Relaxed structures from a DFT study of an adlayer of Cp on Hf/N-terminated HfN(100)

They can include metastable forms and reference structures, such as a clean host or a free molecule. Learned potentials proposed many of the starting structures, and made any amorphous part.

A slab (C30H30Hf60N60), relaxed in rev-vdW-DF2 with the first 60 atoms held:
180
Lattice="13.205 0 0 -6.2141 11.6514 0 0 0 25" pbc="T T F"
N 0.01 0 6
Hf 8.166 0.388 6
N 3.117 0.777 6
Hf 11.273 1.165 6
N 6.224 1.554 6
Hf 1.175 1.942 6
N 9.331 2.33 6
Hf 4.282 2.719 6
N -0.767 3.107 6
Hf 7.389 3.495 6
N 2.34 3.884 6
Hf 10.496 4.272 6
N 5.447 4.661 6
Hf 0.398 5.049 6
N 8.554 5.437 6
Hf 3.505 5.826 6
N -1.544 6.214 6
Hf 6.613 6.603 6
N 1.563 6.991 6
Hf -3.485 7.379 6
N 4.671 7.768 6
Hf -0.378 8.156 6
N 7.778 8.544 6
Hf 2.729 8.933 6
N -2.32 9.321 6
Hf 5.836 9.71 6
N 0.787 10.098 6
Hf -4.262 10.486 6
N 3.894 10.875 6
Hf -1.155 11.263 6
Hf 0.01 0 8.265
N 8.166 0.388 8.265
Hf 3.117 0.777 8.265
N 11.273 1.165 8.265
Hf 6.224 1.554 8.265
N 1.175 1.942 8.265
Hf 9.331 2.33 8.265
N 4.282 2.719 8.265
Hf -0.767 3.107 8.265
N 7.389 3.495 8.265
Hf 2.34 3.884 8.265
N 10.496 4.272 8.265
Hf 5.447 4.661 8.265
N 0.398 5.049 8.265
Hf 8.554 5.437 8.265
N 3.505 5.826 8.265
Hf -1.544 6.214 8.265
N 6.613 6.603 8.265
Hf 1.563 6.991 8.265
N -3.485 7.379 8.265
Hf 4.671 7.768 8.265
N -0.378 8.156 8.265
Hf 7.778 8.544 8.265
N 2.729 8.933 8.265
Hf -2.32 9.321 8.265
N 5.836 9.71 8.265
Hf 0.787 10.098 8.265
N -4.262 10.486 8.265
Hf 3.894 10.875 8.265
N -1.155 11.263 8.265
Hf 8.177 0.402 10.524
Hf 11.299 1.164 10.526
Hf 1.167 1.916 10.533
Hf 4.276 2.722 10.51
Hf 7.389 3.5 10.514
Hf 10.491 4.285 10.517
Hf 0.415 5.06 10.525
Hf 3.507 5.826 10.51
Hf 6.604 6.594 10.546
Hf -3.476 7.365 10.538
Hf -0.374 8.14 10.523
Hf 2.734 8.927 10.508
Hf 5.849 9.734 10.527
Hf -4.296 10.5 10.529
Hf -1.159 11.252 10.468
N 0.009 0.004 10.637
N 3.12 0.773 10.595
N 6.221 1.552 10.595
N 9.339 2.338 10.604
N -0.761 3.12 10.597
N 2.34 3.877 10.612
N 5.442 4.654 10.602
N 8.549 5.432 10.601
N -1.535 6.211 10.592
N 1.573 6.996 10.601
N 4.673 7.775 10.603
N 7.778 8.538 10.588
N -2.329 9.317 10.602
N 0.792 10.098 10.601
N 3.893 10.88 10.588
N -1.153 11.253 12.606
N 11.269 1.196 12.75
N 4.287 2.678 12.728
Hf -0.752 3.113 12.738
N 10.537 4.283 12.711
N 3.514 5.811 12.709
Hf 7.773 8.548 12.724
N 2.721 8.984 12.746
Hf 3.916 10.889 12.731
N 8.188 0.402 12.821
Hf 3.13 0.732 12.758
Hf 6.215 1.514 12.772
N 1.19 1.934 12.785
Hf 9.301 2.351 12.833
N 7.346 3.465 12.757
Hf 5.435 4.652 12.791
N 0.441 5.048 12.792
Hf 8.538 5.418 12.836
Hf 1.596 7.016 12.813
Hf 4.644 7.771 12.839
N -0.366 8.155 12.781
Hf -2.291 9.329 12.775
N 5.828 9.707 12.755
Hf 0.778 10.116 12.782
N -4.277 10.483 12.783
Hf 2.373 3.884 12.862
Hf -1.541 6.212 12.879
N 6.599 6.603 12.878
N -3.489 7.38 12.86
Hf -0.007 0.017 13.32
H 2.877 2.563 14.847
H 5.286 3.633 14.944
H -0.359 6.787 14.857
H 10.416 2.88 15.112
H 9.666 5.38 15.091
H 2.41 5.947 15.085
C 9.364 3.16 15.178
H -0.008 4.195 15.194
C 8.948 4.552 15.165
H 4.837 6.947 15.245
C 2.608 7.014 15.216
C 3.944 7.587 15.232
C 4.092 0.12 15.321
C 5.403 0.663 15.313
C 3.041 3.559 15.28
C -1.145 6.135 15.27
C -0.631 10.026 15.27
C -2.01 10.351 15.283
C 0.111 11.232 15.284
C 4.399 4.072 15.419
H -0.224 9.028 15.375
H 1.19 11.309 15.411
H 4.561 11.339 15.385
C 5.643 11.487 15.375
C 12.518 1.097 15.477
H 5.643 1.702 15.541
H 12.042 2.072 15.535
H 6.48 9.398 15.508
H -2.805 9.629 15.486
C 6.64 10.473 15.513
H 3.206 0.683 15.606
C 0.693 0.854 15.67
C -0.79 4.786 15.674
C -5.32 11.108 15.69
H 1.44 1.624 15.828
H -4.377 10.599 15.831
C 8.405 2.444 15.934
C 7.747 4.628 15.898
C 1.767 7.884 15.929
C 3.848 8.795 15.976
H 7.204 5.55 16.106
H 8.465 1.388 16.195
H 0.748 7.649 16.228
C -1.971 6.659 16.333
H 4.677 9.408 16.304
C 7.404 3.338 16.352
H -2.368 7.671 16.391
C 2.518 9 16.359
C 2.348 3.946 16.476
C 4.46 4.79 16.617
H 1.321 3.708 16.736
C -1.441 4.499 16.866
H 6.533 3.087 16.952
H 5.326 5.314 17.016
H 2.146 9.828 16.961
C 3.2 4.722 17.255
C -2.169 5.656 17.272
H -1.415 3.555 17.411
H 2.933 5.219 18.187
H -2.798 5.724 18.158

A slab (C30H30Hf60N60), relaxed in rev-vdW-DF2 with the first 60 atoms held:
180
Lattice="13.205 0 0 -6.2141 11.6514 0 0 0 25" pbc="T T F"
N 0.01 0 6
Hf 8.166 0.388 6
N 3.117 0.777 6
Hf 11.273 1.165 6
N 6.224 1.554 6
Hf 1.175 1.942 6
N 9.331 2.33 6
Hf 4.282 2.719 6
N -0.767 3.107 6
Hf 7.389 3.495 6
N 2.34 3.884 6
Hf 10.496 4.272 6
N 5.447 4.661 6
Hf 0.398 5.049 6
N 8.554 5.437 6
Hf 3.505 5.826 6
N -1.544 6.214 6
Hf 6.613 6.603 6
N 1.563 6.991 6
Hf -3.485 7.379 6
N 4.671 7.768 6
Hf -0.378 8.156 6
N 7.778 8.544 6
Hf 2.729 8.933 6
N -2.32 9.321 6
Hf 5.836 9.71 6
N 0.787 10.098 6
Hf -4.262 10.486 6
N 3.894 10.875 6
Hf -1.155 11.263 6
Hf 0.01 0 8.265
N 8.166 0.388 8.265
Hf 3.117 0.777 8.265
N 11.273 1.165 8.265
Hf 6.224 1.554 8.265
N 1.175 1.942 8.265
Hf 9.331 2.33 8.265
N 4.282 2.719 8.265
Hf -0.767 3.107 8.265
N 7.389 3.495 8.265
Hf 2.34 3.884 8.265
N 10.496 4.272 8.265
Hf 5.447 4.661 8.265
N 0.398 5.049 8.265
Hf 8.554 5.437 8.265
N 3.505 5.826 8.265
Hf -1.544 6.214 8.265
N 6.613 6.603 8.265
Hf 1.563 6.991 8.265
N -3.485 7.379 8.265
Hf 4.671 7.768 8.265
N -0.378 8.156 8.265
Hf 7.778 8.544 8.265
N 2.729 8.933 8.265
Hf -2.32 9.321 8.265
N 5.836 9.71 8.265
Hf 0.787 10.098 8.265
N -4.262 10.486 8.265
Hf 3.894 10.875 8.265
N -1.155 11.263 8.265
Hf 8.178 0.4 10.541
Hf 11.266 1.171 10.515
Hf 1.177 1.956 10.529
Hf 4.276 2.721 10.517
Hf 7.394 3.499 10.547
Hf 10.501 4.285 10.537
Hf 0.39 5.035 10.523
Hf 3.501 5.818 10.515
Hf 6.605 6.599 10.523
Hf -3.48 7.369 10.515
Hf -0.383 8.147 10.518
Hf 2.731 8.941 10.49
Hf 5.838 9.701 10.52
Hf -4.266 10.479 10.528
Hf -1.15 11.271 10.471
N 0.008 0 10.593
N 3.116 0.776 10.59
N 6.226 1.558 10.599
N 9.337 2.342 10.625
N -0.773 3.106 10.591
N 2.343 3.885 10.604
N 5.442 4.655 10.618
N 8.55 5.444 10.59
N -1.538 6.214 10.619
N 1.561 6.988 10.612
N 4.663 7.765 10.585
N 7.781 8.536 10.612
N -2.318 9.321 10.587
N 0.788 10.101 10.618
N 3.898 10.873 10.611
N -1.149 11.254 12.614
Hf 0.011 0.012 12.737
N 11.271 1.136 12.749
N 4.279 2.698 12.746
N 3.49 5.852 12.735
N -3.439 7.403 12.716
N 2.702 8.94 12.681
N 8.179 0.395 12.845
Hf 3.136 0.757 12.788
Hf 6.22 1.53 12.786
N 1.189 1.938 12.837
Hf 9.358 2.329 12.836
Hf -0.772 3.089 12.838
N 10.493 4.325 12.762
Hf 5.417 4.649 12.825
N 0.403 5.035 12.783
Hf 8.519 5.447 12.809
N 6.554 6.605 12.769
Hf 1.562 7.013 12.771
Hf 4.651 7.789 12.801
N -0.376 8.171 12.778
Hf 7.782 8.523 12.838
Hf -2.295 9.362 12.752
N 5.881 9.702 12.755
Hf 0.782 10.117 12.793
N -4.273 10.472 12.824
Hf 3.881 10.852 12.822
N 7.38 3.495 12.887
Hf 2.347 3.861 12.865
Hf -1.529 6.219 12.92
H 9.521 5.889 14.907
H 2.072 5.08 14.957
H 4.711 5.534 15.042
H 0.557 7.473 15.024
C 8.522 6.293 15.122
H -2.092 7.505 15.082
H -4.106 8.463 15.129
C 3.931 0.48 15.21
C 5.313 0.85 15.236
C -1.191 2.946 15.219
C 2.812 4.31 15.227
C 4.291 8.159 15.198
C 4.391 9.586 15.208
H 5.326 10.135 15.165
C 10.575 2.946 15.332
H 9.957 3.838 15.294
H -0.597 3.866 15.319
H 5.153 7.498 15.335
C 8.312 7.723 15.287
C -2.348 10.717 15.341
H 3.113 1.179 15.416
H 5.664 1.874 15.402
C 4.233 4.606 15.376
C -1.495 6.635 15.397
C -1.027 10.213 15.426
C -0.136 11.321 15.368
C 3.124 10.109 15.537
H -3.261 10.158 15.542
H 0.935 11.293 15.546
C -0.056 6.754 15.562
C 2.957 7.831 15.564
C -0.751 1.672 15.704
H -0.768 9.182 15.661
H 2.911 11.156 15.722
H 0.29 1.374 15.845
C 10.173 1.704 15.846
H 2.619 6.825 15.789
C 2.242 9.022 15.759
C 7.601 5.635 15.964
C 11.336 0.921 16.08
H 9.151 1.457 16.136
H 7.534 4.554 16.086
H 1.231 9.093 16.146
C 7.286 7.876 16.246
C 2.478 3.396 16.272
H 1.473 3.044 16.494
C 4.704 3.844 16.455
H 5.143 11.595 16.548
C -1.944 5.897 16.561
C 6.827 6.601 16.631
H 6.905 8.824 16.623
C 0.328 6.039 16.694
H 5.721 3.841 16.842
H -2.977 5.7 16.831
C 3.632 3.098 16.997
H 1.337 5.906 17.077
C -0.843 5.517 17.307
H 6.008 6.401 17.32
H 3.704 2.399 17.828
H -0.866 4.911 18.211

A slab (C30H30Hf60N60), relaxed in rev-vdW-DF2 with the first 60 atoms held:
180
Lattice="13.205 0 0 -6.2141 11.6514 0 0 0 25" pbc="T T F"
N 0.01 0 6
Hf 8.166 0.388 6
N 3.117 0.777 6
Hf 11.273 1.165 6
N 6.224 1.554 6
Hf 1.175 1.942 6
N 9.331 2.33 6
Hf 4.282 2.719 6
N -0.767 3.107 6
Hf 7.389 3.495 6
N 2.34 3.884 6
Hf 10.496 4.272 6
N 5.447 4.661 6
Hf 0.398 5.049 6
N 8.554 5.437 6
Hf 3.505 5.826 6
N -1.544 6.214 6
Hf 6.613 6.603 6
N 1.563 6.991 6
Hf -3.485 7.379 6
N 4.671 7.768 6
Hf -0.378 8.156 6
N 7.778 8.544 6
Hf 2.729 8.933 6
N -2.32 9.321 6
Hf 5.836 9.71 6
N 0.787 10.098 6
Hf -4.262 10.486 6
N 3.894 10.875 6
Hf -1.155 11.263 6
Hf 0.01 0 8.265
N 8.166 0.388 8.265
Hf 3.117 0.777 8.265
N 11.273 1.165 8.265
Hf 6.224 1.554 8.265
N 1.175 1.942 8.265
Hf 9.331 2.33 8.265
N 4.282 2.719 8.265
Hf -0.767 3.107 8.265
N 7.389 3.495 8.265
Hf 2.34 3.884 8.265
N 10.496 4.272 8.265
Hf 5.447 4.661 8.265
N 0.398 5.049 8.265
Hf 8.554 5.437 8.265
N 3.505 5.826 8.265
Hf -1.544 6.214 8.265
N 6.613 6.603 8.265
Hf 1.563 6.991 8.265
N -3.485 7.379 8.265
Hf 4.671 7.768 8.265
N -0.378 8.156 8.265
Hf 7.778 8.544 8.265
N 2.729 8.933 8.265
Hf -2.32 9.321 8.265
N 5.836 9.71 8.265
Hf 0.787 10.098 8.265
N -4.262 10.486 8.265
Hf 3.894 10.875 8.265
N -1.155 11.263 8.265
Hf 8.182 0.365 10.535
Hf 11.261 1.151 10.526
Hf 1.178 1.946 10.493
Hf 4.278 2.732 10.518
Hf 7.385 3.497 10.523
Hf 10.495 4.261 10.469
Hf 0.411 5.053 10.525
Hf 3.501 5.829 10.531
Hf 6.616 6.61 10.514
Hf -3.488 7.39 10.509
Hf -0.382 8.16 10.517
Hf 2.738 8.934 10.537
Hf 5.83 9.705 10.534
Hf -4.26 10.49 10.518
Hf -1.16 11.25 10.541
N 0.008 0.002 10.626
N 3.119 0.784 10.585
N 6.227 1.548 10.584
N 9.326 2.325 10.594
N -0.766 3.104 10.623
N 2.34 3.886 10.602
N 5.446 4.671 10.606
N 8.558 5.44 10.584
N -1.546 6.211 10.608
N 1.56 6.998 10.606
N 4.674 7.763 10.614
N 7.78 8.552 10.608
N -2.329 9.319 10.609
N 0.787 10.086 10.607
N 3.9 10.866 10.6
N 10.495 4.266 12.611
Hf 6.231 1.542 12.713
N 1.163 1.955 12.666
N 6.674 6.611 12.724
N -3.479 7.35 12.723
N 2.773 8.922 12.749
Hf 0.019 0.028 12.797
N 8.163 0.381 12.847
Hf 3.108 0.795 12.804
N 11.279 1.168 12.794
Hf 9.343 2.346 12.792
N 4.323 2.735 12.756
Hf -0.782 3.114 12.801
N 7.367 3.496 12.803
Hf 2.327 3.865 12.812
Hf 5.45 4.677 12.834
N 0.394 5.053 12.819
Hf 8.588 5.399 12.768
N 3.47 5.819 12.799
Hf -1.558 6.186 12.779
Hf 1.535 6.989 12.847
Hf 4.683 7.74 12.835
N -0.437 8.131 12.751
Hf -2.344 9.337 12.829
N 5.86 9.695 12.814
Hf 0.769 10.066 12.825
N -4.279 10.521 12.758
Hf 7.815 8.556 12.855
Hf 3.908 10.901 12.908
N -1.163 11.261 12.873
H 6.61 5.229 14.952
H 8.335 7.3 14.97
H 5.946 7.796 14.963
H -2.446 8.335 14.954
H 1.898 9.862 15.047
H 3.755 9.697 15.077
C 2.758 1.249 15.221
C 2.876 2.675 15.244
H 2.44 7.26 15.166
C 1.422 7.672 15.199
C 1.143 9.095 15.202
C 10.632 3.098 15.287
H 3.806 3.232 15.255
C 9.274 3.486 15.268
C -1.779 4.282 15.333
C 9.214 4.916 15.28
C -2.647 5.396 15.337
C 5.624 5.588 15.266
C 5.25 7.002 15.261
C 8.525 8.334 15.271
C -3.333 8.898 15.279
C 4.031 10.743 15.299
H 3.585 0.554 15.401
H 10.971 2.071 15.414
H 6.244 10.374 15.443
C 1.382 0.943 15.454
H 8.429 2.818 15.451
C 1.598 3.227 15.454
H -0.707 4.333 15.495
C 0.676 2.146 15.588
H 8.357 5.484 15.647
H -2.366 6.422 15.573
H -5.216 11.595 15.643
H 1.414 4.282 15.657
C 5.384 10.944 15.786
H -0.365 2.211 15.878
C -0.031 9.302 15.944
C 0.394 7.064 15.968
H 0.348 6.013 16.245
H -0.463 10.278 16.158
C 3.182 11.521 16.189
H 2.094 11.576 16.155
C 4.928 4.986 16.339
C 4.341 7.186 16.33
C -0.5 8.052 16.404
C 7.848 8.887 16.396
C -3.269 9.791 16.365
H 3.915 8.139 16.642
H 5.046 3.955 16.672
H 6.846 8.623 16.727
H -2.402 10.37 16.672
C 11.561 0.16 16.866
C 4.106 5.946 16.951
H -1.379 7.891 17.023
C -4.508 9.796 17.032
C 10.198 0.519 17.109
H 12.417 0.503 17.445
H 3.425 5.77 17.782
H 9.856 1.212 17.877
H -4.762 10.408 17.897

A slab (C35H35Hf60N60), relaxed in rev-vdW-DF2 with the first 60 atoms held:
190
Lattice="13.205 0 0 -6.2141 11.6514 0 0 0 25" pbc="T T F"
N 0.01 0 6
Hf 8.166 0.388 6
N 3.117 0.777 6
Hf 11.273 1.165 6
N 6.224 1.554 6
Hf 1.175 1.942 6
N 9.331 2.33 6
Hf 4.282 2.719 6
N -0.767 3.107 6
Hf 7.389 3.495 6
N 2.34 3.884 6
Hf 10.496 4.272 6
N 5.447 4.661 6
Hf 0.398 5.049 6
N 8.554 5.437 6
Hf 3.505 5.826 6
N -1.544 6.214 6
Hf 6.613 6.603 6
N 1.563 6.991 6
Hf -3.485 7.379 6
N 4.671 7.768 6
Hf -0.378 8.156 6
N 7.778 8.544 6
Hf 2.729 8.933 6
N -2.32 9.321 6
Hf 5.836 9.71 6
N 0.787 10.098 6
Hf -4.262 10.486 6
N 3.894 10.875 6
Hf -1.155 11.263 6
Hf 0.01 0 8.265
N 8.166 0.388 8.265
Hf 3.117 0.777 8.265
N 11.273 1.165 8.265
Hf 6.224 1.554 8.265
N 1.175 1.942 8.265
Hf 9.331 2.33 8.265
N 4.282 2.719 8.265
Hf -0.767 3.107 8.265
N 7.389 3.495 8.265
Hf 2.34 3.884 8.265
N 10.496 4.272 8.265
Hf 5.447 4.661 8.265
N 0.398 5.049 8.265
Hf 8.554 5.437 8.265
N 3.505 5.826 8.265
Hf -1.544 6.214 8.265
N 6.613 6.603 8.265
Hf 1.563 6.991 8.265
N -3.485 7.379 8.265
Hf 4.671 7.768 8.265
N -0.378 8.156 8.265
Hf 7.778 8.544 8.265
N 2.729 8.933 8.265
Hf -2.32 9.321 8.265
N 5.836 9.71 8.265
Hf 0.787 10.098 8.265
N -4.262 10.486 8.265
Hf 3.894 10.875 8.265
N -1.155 11.263 8.265
Hf 8.183 0.4 10.535
Hf 11.24 1.138 10.522
Hf 1.175 1.939 10.456
Hf 4.305 2.728 10.518
Hf 7.378 3.488 10.536
Hf 10.498 4.277 10.518
Hf 0.403 5.065 10.498
Hf 3.502 5.831 10.518
Hf 6.627 6.597 10.534
Hf -3.477 7.372 10.52
Hf -0.38 8.159 10.525
Hf 2.738 8.95 10.521
Hf 5.82 9.713 10.526
Hf -4.266 10.471 10.51
Hf -1.152 11.278 10.523
N 0.006 0 10.601
N 3.117 0.777 10.582
N 6.23 1.554 10.615
N 9.331 2.347 10.634
N -0.772 3.098 10.608
N 2.345 3.881 10.599
N 5.446 4.67 10.604
N 8.56 5.431 10.598
N -1.534 6.217 10.62
N 1.562 6.999 10.598
N 4.676 7.763 10.62
N 7.779 8.541 10.607
N -2.322 9.327 10.6
N 0.786 10.106 10.619
N 3.891 10.873 10.666
N 1.168 1.939 12.584
N 0.413 5.014 12.707
N -3.459 7.345 12.75
N 2.7 8.896 12.71
N -4.286 10.511 12.737
Hf 0.021 0.018 12.779
N 8.156 0.423 12.755
Hf 3.079 0.794 12.756
N 11.273 1.181 12.775
N 4.293 2.727 12.77
Hf -0.727 3.092 12.763
N 7.348 3.498 12.764
Hf 2.327 3.853 12.765
N 10.563 4.277 12.761
Hf 8.592 5.414 12.828
N 3.467 5.829 12.779
Hf -1.503 6.22 12.83
N 6.644 6.602 12.78
Hf 4.667 7.767 12.79
N -0.383 8.197 12.8
Hf -2.345 9.341 12.807
N 5.875 9.7 12.752
Hf 0.797 10.109 12.77
N -1.183 11.265 12.79
Hf 6.209 1.542 12.911
Hf 9.347 2.351 12.861
Hf 5.401 4.682 12.867
Hf 1.545 6.988 12.857
Hf 7.808 8.554 12.85
Hf 3.889 10.871 13.211
H 4.903 1.602 14.929
H 8.355 7.373 14.947
H -2.439 8.363 14.928
H 8.148 2.638 15.077
H 6.131 4.407 15.116
H -0.661 5.157 15.092
H 7.653 5.208 15.132
H 6.19 7.117 15.127
C 0.644 0.89 15.245
C 2.065 0.963 15.175
C 2.428 2.328 15.193
C 8.952 3.369 15.224
C 8.663 4.797 15.231
H 1.974 5.865 15.167
C 1.128 6.562 15.242
H 3.844 8.416 15.18
C 8.536 8.416 15.24
C 3.85 9.503 15.218
C 2.693 10.337 15.241
H 2.733 0.112 15.343
C 5.862 1.249 15.347
C 0.142 2.223 15.309
H 3.433 2.716 15.276
C 1.249 3.109 15.281
C 5.269 5.056 15.34
C -0.281 6.163 15.291
C -3.307 8.947 15.274
H 1.663 9.993 15.29
H -0.702 10.655 15.253
C 4.978 10.322 15.44
C 9.335 0.016 15.474
H 1.207 4.166 15.527
H 6.007 9.979 15.465
H -6.099 11.633 15.534
H 8.67 0.858 15.624
H -0.878 2.531 15.556
C 5.419 6.488 15.566
C 4.53 11.649 15.581
H 11.384 0.853 15.724
C -0.274 11.507 15.783
C 10.016 3.176 16.136
C 9.559 5.396 16.146
C -0.931 7.067 16.145
C 1.246 7.688 16.104
C 4.382 4.599 16.374
H -1.966 7.024 16.444
H 2.183 8.144 16.398
C 7.874 8.944 16.389
C -3.214 9.792 16.395
C 6.403 2.016 16.457
H 10.394 2.219 16.472
H 6.442 3.096 16.538
H 9.506 6.436 16.453
H 4.186 3.565 16.634
C -0.013 8.023 16.606
C 10.415 4.414 16.662
C 4.609 6.839 16.652
H 6.886 8.649 16.735
H -2.326 10.334 16.716
C 0.356 11.465 17.015
C 3.958 5.68 17.135
H 4.514 7.832 17.087
C -4.462 9.811 17.056
H -0.253 8.837 17.283
C 6.858 1.147 17.428
H -1.985 4.576 17.377
H 0.637 10.576 17.576
H -4.697 10.393 17.946
H 3.269 5.639 17.976
H 7.362 1.432 18.351

A slab (C35H35Hf60N60), relaxed in rev-vdW-DF2 with the first 60 atoms held:
190
Lattice="13.205 0 0 -6.2141 11.6514 0 0 0 25" pbc="T T F"
N 0.01 0 6
Hf 8.166 0.388 6
N 3.117 0.777 6
Hf 11.273 1.165 6
N 6.224 1.554 6
Hf 1.175 1.942 6
N 9.331 2.33 6
Hf 4.282 2.719 6
N -0.767 3.107 6
Hf 7.389 3.495 6
N 2.34 3.884 6
Hf 10.496 4.272 6
N 5.447 4.661 6
Hf 0.398 5.049 6
N 8.554 5.437 6
Hf 3.505 5.826 6
N -1.544 6.214 6
Hf 6.613 6.603 6
N 1.563 6.991 6
Hf -3.485 7.379 6
N 4.671 7.768 6
Hf -0.378 8.156 6
N 7.778 8.544 6
Hf 2.729 8.933 6
N -2.32 9.321 6
Hf 5.836 9.71 6
N 0.787 10.098 6
Hf -4.262 10.486 6
N 3.894 10.875 6
Hf -1.155 11.263 6
Hf 0.01 0 8.265
N 8.166 0.388 8.265
Hf 3.117 0.777 8.265
N 11.273 1.165 8.265
Hf 6.224 1.554 8.265
N 1.175 1.942 8.265
Hf 9.331 2.33 8.265
N 4.282 2.719 8.265
Hf -0.767 3.107 8.265
N 7.389 3.495 8.265
Hf 2.34 3.884 8.265
N 10.496 4.272 8.265
Hf 5.447 4.661 8.265
N 0.398 5.049 8.265
Hf 8.554 5.437 8.265
N 3.505 5.826 8.265
Hf -1.544 6.214 8.265
N 6.613 6.603 8.265
Hf 1.563 6.991 8.265
N -3.485 7.379 8.265
Hf 4.671 7.768 8.265
N -0.378 8.156 8.265
Hf 7.778 8.544 8.265
N 2.729 8.933 8.265
Hf -2.32 9.321 8.265
N 5.836 9.71 8.265
Hf 0.787 10.098 8.265
N -4.262 10.486 8.265
Hf 3.894 10.875 8.265
N -1.155 11.263 8.265
Hf 8.16 0.381 10.542
Hf 11.259 1.152 10.525
Hf 1.172 1.943 10.47
Hf 4.303 2.718 10.522
Hf 7.372 3.474 10.533
Hf 10.497 4.261 10.477
Hf 0.399 5.055 10.518
Hf 3.501 5.831 10.522
Hf 6.617 6.606 10.515
Hf -3.486 7.385 10.508
Hf -0.38 8.159 10.517
Hf 2.737 8.944 10.533
Hf 5.833 9.708 10.529
Hf -4.264 10.483 10.508
Hf -1.14 11.27 10.542
N 0.007 0.001 10.62
N 3.123 0.78 10.588
N 6.228 1.548 10.621
N 9.324 2.326 10.623
N -0.768 3.103 10.635
N 2.345 3.88 10.607
N 5.445 4.669 10.602
N 8.552 5.428 10.586
N -1.547 6.211 10.618
N 1.562 7 10.602
N 4.675 7.765 10.611
N 7.78 8.548 10.606
N -2.322 9.327 10.605
N 0.787 10.089 10.633
N 3.895 10.874 10.601
N 1.176 1.95 12.596
N 10.509 4.269 12.62
N 6.669 6.605 12.734
N -3.48 7.366 12.728
N 2.772 8.939 12.728
N -4.27 10.505 12.724
Hf 0.032 0.033 12.815
N 8.162 0.381 12.829
Hf 3.094 0.786 12.781
N 11.272 1.169 12.797
Hf 9.354 2.355 12.824
N 4.287 2.738 12.759
Hf -0.762 3.099 12.833
N 7.367 3.502 12.79
Hf 2.316 3.86 12.789
Hf 5.422 4.684 12.831
N 0.398 5.047 12.807
Hf 8.578 5.413 12.774
N 3.46 5.82 12.78
Hf -1.557 6.186 12.804
Hf 1.543 6.98 12.836
Hf 4.693 7.743 12.825
N -0.426 8.127 12.752
Hf -2.349 9.333 12.807
N 5.862 9.698 12.811
N -1.169 11.259 12.835
Hf 7.812 8.56 12.856
Hf 0.77 10.054 12.858
Hf 3.92 10.895 12.913
Hf 6.247 1.552 12.96
H 5.083 2.32 14.944
H 6.38 5.028 14.987
H 8.38 7.341 14.959
H 2.714 7.641 15.025
H 6.067 7.656 14.977
H -2.442 8.514 14.971
H 3.448 9.771 14.999
C 1.64 7.788 15.143
C 1.32 0.591 15.191
C 2.547 1.314 15.178
C 9.392 3.499 15.244
C 9.048 4.891 15.209
C 5.423 5.511 15.233
C 0.258 1.517 15.265
C 2.224 2.707 15.251
C 0.818 2.824 15.317
C -2.944 5.628 15.322
C 5.274 6.966 15.28
C 8.523 8.37 15.31
C -3.361 8.998 15.342
C 0.996 9.074 15.289
H 1.518 10.035 15.349
C 3.952 10.719 15.251
H -4.986 11.166 15.335
H -1.003 11.291 15.333
H 3.522 0.892 15.442
C 5.95 1.774 15.357
H 8.682 2.688 15.44
C 10.791 3.402 15.373
C -1.877 4.717 15.406
H 12.443 1.209 15.469
H 2.933 3.509 15.476
H 8.076 5.298 15.5
H -2.883 6.693 15.513
H 11.294 2.476 15.617
H 0.296 3.738 15.565
H -0.863 5.016 15.634
H 8.391 0.387 15.741
C 0.801 6.815 15.726
H 5.999 9.896 15.698
C 5.732 0.424 15.874
H 1.082 5.771 15.864
C 5.217 10.604 15.947
C 9.416 0.093 15.953
C -0.209 8.835 15.981
C -0.35 7.463 16.223
C 4.605 4.99 16.27
C 4.393 7.256 16.345
H -0.892 9.592 16.333
C 6.645 2.467 16.433
H 6.884 3.526 16.454
C 7.855 8.788 16.501
C -3.32 9.816 16.487
H 4.564 3.946 16.572
H 4.115 8.255 16.677
H -1.165 7.003 16.777
H 6.888 8.425 16.841
H -2.507 10.466 16.803
C 3.951 6.048 16.913
C 10.208 0.583 16.979
C 5.232 11.519 16.985
C 6.324 0.315 17.118
C -4.54 9.691 17.185
C 6.874 1.587 17.469
H 12.276 0.04 17.671
H 9.934 1.384 17.664
H 3.237 5.955 17.73
H 0.19 11.062 17.72
H -4.8 10.218 18.101
H 7.395 1.815 18.398
